Relaxed structures: Fm-3m Ag(100) on Pm-3m Na3OCl(100)

5 cells of Ag(100) on 2 of Na3OCl(100), with [031] along [011]; the film is strained by −2.9% and −2.9% in the plane and +3.8% along its normal. The learned potential PET-MAD placed the film on the substrate, for up to three pairs of terminations. DFT then relaxed up to 6 Å on each side of the interface, with the rest of the substrate held and the rest of the film rigid, and the same atoms of each slab alone.

The interface (Ag30Cl10Na30O10), relaxed in r2SCAN+rVV10:
80
Lattice="4.4327 4.4327 0 -4.4327 4.4327 0 0 0 46.08" pbc="T T F"
Na -2.216 2.217 6.525
Na 2.217 2.217 6.525
Cl -0.008 4.435 6.631
Cl 4.425 4.435 6.631
O -2.217 2.218 8.702
Na -0.001 2.222 8.717
O 2.216 2.218 8.702
Na -2.228 4.434 8.723
Na 2.204 4.435 8.723
Na -0.001 6.655 8.717
Cl -0.004 0.008 10.927
Na 2.211 2.21 10.922
Cl -0.004 4.44 10.927
Na 2.211 6.643 10.922
O -2.216 2.216 13.135
Na 0 2.216 13.135
O 2.216 2.216 13.135
Na -2.216 4.433 13.135
Na 2.216 4.433 13.135
Na 0 6.649 13.135
Cl 0 0 15.352
Na -2.216 2.216 15.352
Na 2.216 2.216 15.352
Cl 0 4.433 15.352
O -2.216 2.216 17.568
Na 0 2.216 17.568
O 2.216 2.216 17.568
Na -2.216 4.433 17.568
Na 2.216 4.433 17.568
Na 0 6.649 17.568
Cl 0 0 19.785
Na -2.216 2.216 19.785
Na 2.216 2.216 19.785
Cl 0 4.433 19.785
O -2.216 2.216 22.001
Na 0 2.216 22.001
O 2.216 2.216 22.001
Na -2.216 4.433 22.001
Na 2.216 4.433 22.001
Na 0 6.649 22.001
Na 2.211 2.218 24.224
Cl 0.014 4.413 24.172
Cl 4.401 4.451 24.173
Na 2.218 6.644 24.214
O 2.209 6.651 26.427
Na -0.016 1.755 26.479
O 2.212 2.214 26.45
Na -1.758 4.423 26.483
Na 1.746 4.443 26.474
Na 0.004 7.115 26.478
Ag 2.189 2.228 28.75
Ag -0.491 3.139 29.079
Ag -3.161 3.985 29.083
Ag 3.097 4.907 29.079
Ag 0.43 5.747 29.083
Ag 0.436 1.353 31.11
Ag 1.309 3.976 31.109
Ag -1.373 4.912 31.111
Ag -0.501 7.537 31.109
Ag 2.184 6.661 31.169
Ag 2.184 2.229 33.239
Ag -0.474 3.12 33.24
Ag -3.141 4.003 33.24
Ag 3.075 4.886 33.24
Ag 0.408 5.769 33.24
Ag 0.411 1.342 35.351
Ag 1.297 4.002 35.351
Ag -1.362 4.888 35.351
Ag 2.184 6.661 35.351
Ag -0.476 7.548 35.351
Ag 2.178 2.223 37.475
Ag -0.482 3.11 37.475
Ag -3.141 3.996 37.475
Ag 3.065 4.883 37.475
Ag 0.405 5.769 37.475
Ag 0.405 1.338 39.568
Ag 1.291 3.998 39.568
Ag -1.368 4.884 39.568
Ag 2.178 6.657 39.568
Ag -0.482 7.544 39.568

The strained slab of Fm-3m Ag(100) alone (Ag30), relaxed in r2SCAN+rVV10:
30
Lattice="4.4327 4.4327 0 -4.4327 4.4327 0 0 0 24" pbc="T T F"
Ag 2.18 2.23 6.723
Ag -0.48 3.116 6.723
Ag -3.139 4.003 6.723
Ag 3.066 4.89 6.723
Ag 0.407 5.776 6.723
Ag 0.407 1.343 8.817
Ag 1.294 4.002 8.817
Ag -1.366 4.889 8.817
Ag 2.18 6.662 8.817
Ag -0.48 7.548 8.817
Ag 2.182 2.229 10.94
Ag -0.478 3.116 10.94
Ag -3.138 4.003 10.94
Ag 3.068 4.889 10.94
Ag 0.408 5.776 10.94
Ag 0.41 1.343 13.06
Ag 1.296 4.003 13.06
Ag -1.363 4.889 13.06
Ag 2.183 6.663 13.06
Ag -0.477 7.549 13.06
Ag 2.177 2.224 15.184
Ag -0.483 3.111 15.184
Ag -3.142 3.998 15.184
Ag 3.064 4.884 15.184
Ag 0.404 5.771 15.184
Ag 0.404 1.339 17.277
Ag 1.29 3.999 17.277
Ag -1.369 4.885 17.277
Ag 2.177 6.658 17.277
Ag -0.483 7.545 17.277

The interface (Ag30Cl10Na30O10), relaxed in r2SCAN+rVV10:
80
Lattice="4.4327 4.4327 0 -4.4327 4.4327 0 0 0 48" pbc="T T F"
Na 0.001 2.216 7.372
O 2.213 2.216 7.407
Na -2.214 4.433 7.369
Na 2.219 4.433 7.369
Na 0 6.649 7.372
O 2.213 6.649 7.407
Na 2.211 2.211 9.619
Cl -0.008 4.439 9.57
Cl 4.425 4.439 9.57
Na 2.211 6.644 9.619
O -2.216 2.216 11.838
Na 0 2.216 11.838
O 2.216 2.216 11.838
Na -2.216 4.433 11.838
Na 2.216 4.433 11.838
Na 0 6.649 11.838
Cl 0 0 14.054
Na -2.216 2.216 14.054
Na 2.216 2.216 14.054
Cl 0 4.433 14.054
O -2.216 2.216 16.271
Na 0 2.216 16.271
O 2.216 2.216 16.271
Na -2.216 4.433 16.271
Na 2.216 4.433 16.271
Na 0 6.649 16.271
Cl 0 0 18.487
Na -2.216 2.216 18.487
Na 2.216 2.216 18.487
Cl 0 4.433 18.487
O -2.216 2.216 20.703
Na 0 2.216 20.703
O 2.216 2.216 20.703
Na -2.216 4.433 20.703
Na 2.216 4.433 20.703
Na 0 6.649 20.703
Cl -0.032 4.415 22.889
Cl -4.407 4.454 22.889
Na 2.112 6.63 22.923
Na -2.117 6.669 22.924
Na -0.006 2.228 24.963
O 2.216 2.216 25.145
Na -2.234 4.435 25.077
O 2.205 6.654 25.145
Na 2.217 4.435 25.191
Na -0.006 6.644 25.331
Cl -0.02 0.095 27.185
Cl 0.008 4.342 27.184
Na 1.97 2.154 27.342
Na -1.983 2.285 27.341
Ag -0.453 0.902 30.02
Ag 0.446 3.575 30.017
Ag -2.22 4.455 30.101
Ag 1.323 6.236 30.161
Ag -1.329 7.106 30.158
Ag 1.312 1.8 32.157
Ag -1.317 2.678 32.158
Ag 2.213 4.455 32.183
Ag -0.448 5.33 32.205
Ag 0.442 8.013 32.206
Ag -0.448 0.914 34.299
Ag 0.442 3.564 34.299
Ag -2.219 4.455 34.3
Ag 1.331 6.231 34.305
Ag -1.337 7.112 34.305
Ag 1.327 1.796 36.413
Ag -1.333 2.682 36.413
Ag 2.214 4.455 36.413
Ag -0.446 5.342 36.413
Ag 0.441 8.001 36.413
Ag -0.452 0.903 38.537
Ag 0.435 3.563 38.537
Ag -2.225 4.45 38.537
Ag 1.321 6.223 38.537
Ag -1.339 7.109 38.537
Ag 1.321 1.791 40.631
Ag -1.339 2.678 40.631
Ag 2.208 4.451 40.631
Ag -0.452 5.337 40.631
Ag 0.434 7.997 40.631
